Relaxed structures from a DFT study of H2S adsorbed on bare W(110)

They can include metastable forms and reference structures, such as a clean host or a free molecule. Learned potentials proposed many of the starting structures, and made any amorphous part.

A slab (H2SW64), relaxed in r2SCAN+rVV10 with the first 32 atoms held:
67
Lattice="10.9511 0 0 -3.6504 10.3248 0 0 0 24" pbc="T T F"
W 0.913 1.291 5
W 3.65 1.291 5
W 6.388 1.291 5
W 9.126 1.291 5
W 0 3.872 5
W 2.738 3.872 5
W 5.476 3.872 5
W 8.213 3.872 5
W -0.913 6.453 5
W 1.825 6.453 5
W 4.563 6.453 5
W 7.301 6.453 5
W -1.825 9.034 5
W 0.913 9.034 5
W 3.65 9.034 5
W 6.388 9.034 5
W 0 0 7.235
W 2.738 0 7.235
W 5.476 0 7.235
W 8.213 0 7.235
W -0.913 2.581 7.235
W 1.825 2.581 7.235
W 4.563 2.581 7.235
W 7.301 2.581 7.235
W -1.825 5.162 7.235
W 0.913 5.162 7.235
W 3.65 5.162 7.235
W 6.388 5.162 7.235
W -2.738 7.744 7.235
W 0 7.744 7.235
W 2.738 7.744 7.235
W 5.476 7.744 7.235
W 0.915 1.29 9.478
W 3.654 1.29 9.471
W 6.388 1.291 9.478
W 9.123 1.288 9.482
W -0.013 3.868 9.469
W 2.733 3.878 9.487
W 5.47 3.877 9.482
W 8.21 3.872 9.474
W -0.907 6.447 9.482
W 1.83 6.447 9.487
W 4.576 6.457 9.47
W 7.304 6.453 9.474
W -1.824 9.034 9.478
W 0.909 9.035 9.471
W 3.648 9.035 9.478
W 6.391 9.036 9.482
W 5.471 0.004 11.644
W 8.215 0 11.647
W 10.95 0.001 11.647
W 1.821 2.551 11.614
W 4.559 2.562 11.645
W 7.298 2.579 11.642
W 10.03 2.58 11.635
W -1.826 5.167 11.642
W 6.389 5.157 11.642
W -2.735 7.745 11.642
W 5.484 7.745 11.635
W 0.003 7.763 11.645
W 2.742 7.774 11.614
W -0.908 10.321 11.644
W 3.687 5.143 11.701
W 0.876 5.182 11.7
S 2.28 5.164 13.693
H 2.313 4.163 14.619
H 2.248 6.166 14.619

A slab (H2SW64), relaxed in r2SCAN+rVV10 with the first 32 atoms held:
67
Lattice="10.9511 0 0 -3.6504 10.3248 0 0 0 24" pbc="T T F"
W 0.913 1.291 5
W 3.65 1.291 5
W 6.388 1.291 5
W 9.126 1.291 5
W 0 3.872 5
W 2.738 3.872 5
W 5.476 3.872 5
W 8.213 3.872 5
W -0.913 6.453 5
W 1.825 6.453 5
W 4.563 6.453 5
W 7.301 6.453 5
W -1.825 9.034 5
W 0.913 9.034 5
W 3.65 9.034 5
W 6.388 9.034 5
W 0 0 7.235
W 2.738 0 7.235
W 5.476 0 7.235
W 8.213 0 7.235
W -0.913 2.581 7.235
W 1.825 2.581 7.235
W 4.563 2.581 7.235
W 7.301 2.581 7.235
W -1.825 5.162 7.235
W 0.913 5.162 7.235
W 3.65 5.162 7.235
W 6.388 5.162 7.235
W -2.738 7.744 7.235
W 0 7.744 7.235
W 2.738 7.744 7.235
W 5.476 7.744 7.235
W 0.913 1.288 9.479
W 3.653 1.286 9.476
W 6.389 1.288 9.473
W 9.125 1.291 9.48
W 0.003 3.867 9.477
W 2.737 3.853 9.462
W 5.473 3.875 9.489
W 8.211 3.874 9.476
W 1.833 6.445 9.493
W -0.91 6.456 9.473
W 4.559 6.458 9.5
W 7.296 6.459 9.489
W -1.817 9.035 9.47
W 0.918 9.03 9.476
W 3.664 9.032 9.481
W 6.401 9.04 9.462
W 8.207 0 11.628
W -0.893 2.573 11.639
W 1.841 2.58 11.633
W 4.572 2.58 11.639
W 7.306 2.578 11.642
W -1.813 5.149 11.631
W 0.912 5.136 11.65
W -0.007 7.736 11.649
W -0.91 10.305 11.632
W 1.827 10.32 11.634
W 7.292 10.321 11.628
W 3.661 5.098 11.683
W 6.442 5.107 11.671
W -2.717 7.735 11.655
W 2.724 7.776 11.714
W 5.491 7.771 11.703
H 6.848 6.904 12.733
H 1.235 6.844 12.761
S 4.078 6.744 13.426

A slab (H2SW64), relaxed in rev-vdW-DF2 with the first 32 atoms held:
67
Lattice="10.9873 0 0 -3.6624 10.3589 0 0 0 24.0792" pbc="T T F"
W 0.916 1.295 5.016
W 3.662 1.295 5.016
W 6.409 1.295 5.016
W 9.156 1.295 5.016
W 0 3.885 5.016
W 2.747 3.885 5.016
W 5.494 3.885 5.016
W 8.24 3.885 5.016
W -0.916 6.474 5.016
W 1.831 6.474 5.016
W 4.578 6.474 5.016
W 7.325 6.474 5.016
W -1.831 9.064 5.016
W 0.916 9.064 5.016
W 3.662 9.064 5.016
W 6.409 9.064 5.016
W 0 0 7.259
W 2.747 0 7.259
W 5.494 0 7.259
W 8.24 0 7.259
W -0.916 2.59 7.259
W 1.831 2.59 7.259
W 4.578 2.59 7.259
W 7.325 2.59 7.259
W -1.831 5.179 7.259
W 0.916 5.179 7.259
W 3.662 5.179 7.259
W 6.409 5.179 7.259
W -2.747 7.77 7.259
W 0 7.77 7.259
W 2.747 7.77 7.259
W 5.494 7.77 7.259
W 0.917 1.293 9.504
W 3.665 1.294 9.499
W 6.409 1.296 9.505
W 9.155 1.294 9.509
W -0.013 3.881 9.497
W 2.742 3.891 9.514
W 5.487 3.891 9.51
W 8.237 3.885 9.502
W -0.909 6.468 9.509
W 1.836 6.468 9.514
W 4.591 6.478 9.497
W 7.329 6.474 9.502
W -1.83 9.063 9.505
W 0.913 9.065 9.499
W 3.661 9.066 9.504
W 6.411 9.065 9.509
W 1.823 2.557 11.645
W 2.755 7.802 11.645
W 5.489 0.005 11.677
W 8.242 0.001 11.679
W 10.986 -0.001 11.679
W 4.574 2.57 11.677
W 7.322 2.589 11.674
W 10.063 2.586 11.668
W -1.833 5.183 11.675
W 0.876 5.201 11.727
W 3.702 5.158 11.729
W 6.41 5.176 11.676
W -2.743 7.77 11.674
W 0.004 7.789 11.677
W 5.503 7.773 11.668
W -0.911 10.354 11.677
S 2.288 5.181 13.734
H 2.314 4.171 14.672
H 2.262 6.192 14.671

A slab (H2SW64), relaxed in vdW-DF2 with the first 32 atoms held:
67
Lattice="11.2424 0 0 -3.7475 10.5994 0 0 0 24.6384" pbc="T T F"
W 0.937 1.325 5.133
W 3.747 1.325 5.133
W 6.558 1.325 5.133
W 9.369 1.325 5.133
W 0 3.975 5.133
W 2.811 3.975 5.133
W 5.622 3.975 5.133
W 8.431 3.975 5.133
W -0.937 6.625 5.133
W 1.873 6.625 5.133
W 4.684 6.625 5.133
W 7.495 6.625 5.133
W -1.874 9.274 5.133
W 0.937 9.274 5.133
W 3.747 9.274 5.133
W 6.558 9.274 5.133
W 0 0 7.427
W 2.811 0 7.427
W 5.622 0 7.427
W 8.431 0 7.427
W -0.937 2.65 7.427
W 1.873 2.65 7.427
W 4.684 2.65 7.427
W 7.495 2.65 7.427
W -1.874 5.299 7.427
W 0.937 5.299 7.427
W 3.747 5.299 7.427
W 6.558 5.299 7.427
W -2.811 7.95 7.427
W 0 7.95 7.427
W 2.811 7.95 7.427
W 5.622 7.95 7.427
W 0.938 1.322 9.727
W 3.751 1.324 9.722
W 6.558 1.326 9.729
W 9.368 1.324 9.733
W -0.011 3.972 9.724
W 2.806 3.984 9.742
W 5.613 3.982 9.734
W 8.428 3.975 9.726
W -0.929 6.617 9.734
W 1.878 6.616 9.742
W 4.696 6.627 9.724
W 7.499 6.624 9.726
W -1.873 9.273 9.729
W 0.933 9.276 9.722
W 3.746 9.277 9.727
W 6.559 9.276 9.733
W 1.861 2.607 11.915
W 10.296 2.642 11.944
W 7.49 2.651 11.949
W -2.806 7.948 11.949
W 2.824 7.992 11.915
W 5.631 7.957 11.944
W 5.617 0.007 11.951
W 8.435 0.003 11.956
W 4.679 2.628 11.951
W -1.872 5.301 11.951
W 0.89 5.323 12.008
W 3.794 5.277 12.009
W 6.556 5.299 11.951
W 0.005 7.971 11.951
W -0.933 10.592 11.951
W 7.492 10.597 11.956
S 2.341 5.302 14.122
H 2.365 4.295 15.054
H 2.317 6.308 15.054

A slab (H2SW64), relaxed in RPBE with the first 32 atoms held:
67
Lattice="11.0749 0 0 -3.6916 10.4415 0 0 0 24.2712" pbc="T T F"
W 0.923 1.306 5.057
W 3.691 1.306 5.057
W 6.46 1.306 5.057
W 9.229 1.306 5.057
W 0 3.916 5.057
W 2.769 3.916 5.057
W 5.538 3.916 5.057
W 8.306 3.916 5.057
W -0.923 6.526 5.057
W 1.846 6.526 5.057
W 4.615 6.526 5.057
W 7.383 6.526 5.057
W -1.846 9.136 5.057
W 0.923 9.136 5.057
W 3.691 9.136 5.057
W 6.46 9.136 5.057
W 0 0 7.317
W 2.769 0 7.317
W 5.538 0 7.317
W 8.306 0 7.317
W -0.923 2.61 7.317
W 1.846 2.61 7.317
W 4.615 2.61 7.317
W 7.384 2.61 7.317
W -1.846 5.22 7.317
W 0.923 5.22 7.317
W 3.691 5.22 7.317
W 6.46 5.22 7.317
W -2.769 7.831 7.317
W 0 7.831 7.317
W 2.769 7.831 7.317
W 5.538 7.831 7.317
W 0.925 1.303 9.583
W 3.694 1.305 9.577
W 6.459 1.306 9.584
W 9.227 1.303 9.587
W -0.012 3.912 9.576
W 2.763 3.922 9.595
W 5.53 3.922 9.59
W 8.303 3.916 9.581
W -0.915 6.519 9.59
W 1.851 6.519 9.594
W 4.627 6.53 9.576
W 7.387 6.525 9.58
W -1.845 9.135 9.584
W 0.92 9.137 9.577
W 3.69 9.138 9.583
W 6.463 9.138 9.587
W 1.838 2.577 11.738
W 2.776 7.864 11.738
W 5.533 0.005 11.768
W 8.308 0.001 11.771
W 11.074 -0.001 11.771
W 4.61 2.591 11.77
W 7.38 2.609 11.766
W 10.143 2.607 11.759
W -1.847 5.224 11.768
W 0.887 5.241 11.829
W 3.728 5.201 11.831
W 6.461 5.217 11.768
W -2.765 7.832 11.766
W 5.546 7.834 11.759
W 0.004 7.851 11.77
W -0.918 10.436 11.768
S 2.306 5.223 13.856
H 2.33 4.22 14.799
H 2.282 6.226 14.799

A slab (H2SW64), relaxed in rev-vdW-DF2 with the first 32 atoms held:
67
Lattice="10.9873 0 0 -3.6624 10.3589 0 0 0 24.0792" pbc="T T F"
W 0.916 1.295 5.016
W 3.662 1.295 5.016
W 6.409 1.295 5.016
W 9.156 1.295 5.016
W 0 3.885 5.016
W 2.747 3.885 5.016
W 5.494 3.885 5.016
W 8.24 3.885 5.016
W -0.916 6.474 5.016
W 1.831 6.474 5.016
W 4.578 6.474 5.016
W 7.325 6.474 5.016
W -1.831 9.064 5.016
W 0.916 9.064 5.016
W 3.662 9.064 5.016
W 6.409 9.064 5.016
W 0 0 7.259
W 2.747 0 7.259
W 5.494 0 7.259
W 8.24 0 7.259
W -0.916 2.59 7.259
W 1.831 2.59 7.259
W 4.578 2.59 7.259
W 7.325 2.59 7.259
W -1.831 5.179 7.259
W 0.916 5.179 7.259
W 3.662 5.179 7.259
W 6.409 5.179 7.259
W -2.747 7.77 7.259
W 0 7.77 7.259
W 2.747 7.77 7.259
W 5.494 7.77 7.259
W 0.924 1.317 9.479
W 3.667 1.297 9.507
W 6.42 1.287 9.512
W 9.163 1.291 9.516
W -0.003 3.892 9.503
W 2.745 3.886 9.508
W 5.493 3.88 9.507
W 8.242 3.886 9.503
W -0.924 6.48 9.51
W 1.824 6.474 9.503
W 4.56 6.459 9.479
W 7.309 6.478 9.516
W -1.84 9.077 9.516
W 0.915 9.062 9.503
W 3.669 9.058 9.516
W 6.412 9.062 9.515
W 2.742 0.021 11.676
W 8.209 0.022 11.72
W 0 0.072 11.692
W -0.922 2.608 11.673
W 1.822 2.587 11.662
W 4.57 2.595 11.67
W 7.341 2.582 11.67
W -1.827 5.179 11.679
W 0.902 5.189 11.675
W 3.662 5.189 11.662
W 6.388 5.177 11.676
W 5.426 7.745 11.692
W 0.002 7.765 11.679
W 2.727 7.769 11.673
W 1.844 10.346 11.67
W 8.227 7.779 11.766
H 7.901 6.066 12.812
H -1.254 8.658 12.812
S 6.668 8.881 13.439

A slab (H2SW64), relaxed in vdW-DF2 with the first 32 atoms held:
67
Lattice="11.2424 0 0 -3.7475 10.5994 0 0 0 24.6384" pbc="T T F"
W 0.937 1.325 5.133
W 3.747 1.325 5.133
W 6.558 1.325 5.133
W 9.369 1.325 5.133
W 0 3.975 5.133
W 2.811 3.975 5.133
W 5.622 3.975 5.133
W 8.431 3.975 5.133
W -0.937 6.625 5.133
W 1.873 6.625 5.133
W 4.684 6.625 5.133
W 7.495 6.625 5.133
W -1.874 9.274 5.133
W 0.937 9.274 5.133
W 3.747 9.274 5.133
W 6.558 9.274 5.133
W 0 0 7.427
W 2.811 0 7.427
W 5.622 0 7.427
W 8.431 0 7.427
W -0.937 2.65 7.427
W 1.873 2.65 7.427
W 4.684 2.65 7.427
W 7.495 2.65 7.427
W -1.874 5.299 7.427
W 0.937 5.299 7.427
W 3.747 5.299 7.427
W 6.558 5.299 7.427
W -2.811 7.95 7.427
W 0 7.95 7.427
W 2.811 7.95 7.427
W 5.622 7.95 7.427
W 0.942 1.345 9.706
W 3.749 1.328 9.732
W 6.565 1.32 9.732
W 9.377 1.321 9.739
W -0.002 3.981 9.726
W 2.808 3.976 9.732
W 5.619 3.972 9.732
W 8.434 3.978 9.726
W -0.944 6.629 9.732
W 1.867 6.625 9.726
W 4.667 6.613 9.706
W 7.478 6.63 9.743
W -1.885 9.288 9.744
W 0.935 9.272 9.726
W 3.754 9.268 9.739
W 6.562 9.272 9.75
W 1.863 2.645 11.938
W 7.506 2.646 11.943
W -0.941 2.663 11.946
W 4.673 2.658 11.946
W 0.919 5.312 11.949
W 3.748 5.311 11.938
W 2.797 7.949 11.946
W 1.881 10.59 11.943
W 2.802 0.028 11.95
W 8.377 0.039 11.979
W -0.01 0.071 11.986
W -1.864 5.293 11.951
W 6.529 5.298 11.95
W -2.808 7.947 12.04
W 0.01 7.942 11.951
W 5.551 7.935 11.986
H 8.106 6.18 13.086
H -1.251 8.848 13.086
S 6.898 9.034 13.773

A slab (H2SW64), relaxed in RPBE with the first 32 atoms held:
67
Lattice="11.0749 0 0 -3.6916 10.4415 0 0 0 24.2712" pbc="T T F"
W 0.923 1.306 5.057
W 3.691 1.306 5.057
W 6.46 1.306 5.057
W 9.229 1.306 5.057
W 0 3.916 5.057
W 2.769 3.916 5.057
W 5.538 3.916 5.057
W 8.306 3.916 5.057
W -0.923 6.526 5.057
W 1.846 6.526 5.057
W 4.615 6.526 5.057
W 7.383 6.526 5.057
W -1.846 9.136 5.057
W 0.923 9.136 5.057
W 3.691 9.136 5.057
W 6.46 9.136 5.057
W 0 0 7.317
W 2.769 0 7.317
W 5.538 0 7.317
W 8.306 0 7.317
W -0.923 2.61 7.317
W 1.846 2.61 7.317
W 4.615 2.61 7.317
W 7.384 2.61 7.317
W -1.846 5.22 7.317
W 0.923 5.22 7.317
W 3.691 5.22 7.317
W 6.46 5.22 7.317
W -2.769 7.831 7.317
W 0 7.831 7.317
W 2.769 7.831 7.317
W 5.538 7.831 7.317
W 0.931 1.326 9.558
W 3.696 1.308 9.586
W 6.471 1.297 9.59
W 9.237 1.301 9.595
W -0.003 3.923 9.582
W 2.767 3.917 9.585
W 5.537 3.91 9.586
W 8.308 3.917 9.582
W -0.933 6.533 9.59
W 1.837 6.526 9.582
W 4.597 6.511 9.558
W 7.368 6.53 9.596
W -1.855 9.149 9.596
W 0.922 9.134 9.582
W 3.698 9.13 9.595
W 6.463 9.135 9.596
W 2.764 0.02 11.768
W 8.275 0.022 11.814
W 0.001 0.07 11.79
W -0.929 2.628 11.764
W 1.836 2.607 11.753
W 4.607 2.616 11.762
W 7.401 2.601 11.762
W -1.843 5.221 11.774
W 0.909 5.23 11.767
W 3.692 5.231 11.753
W 6.44 5.218 11.768
W 0 7.828 11.774
W 2.75 7.83 11.764
W 5.471 7.807 11.79
W 1.86 10.428 11.762
W 8.29 7.842 11.866
H 7.965 6.111 12.904
H -1.261 8.727 12.904
S 6.721 8.952 13.547
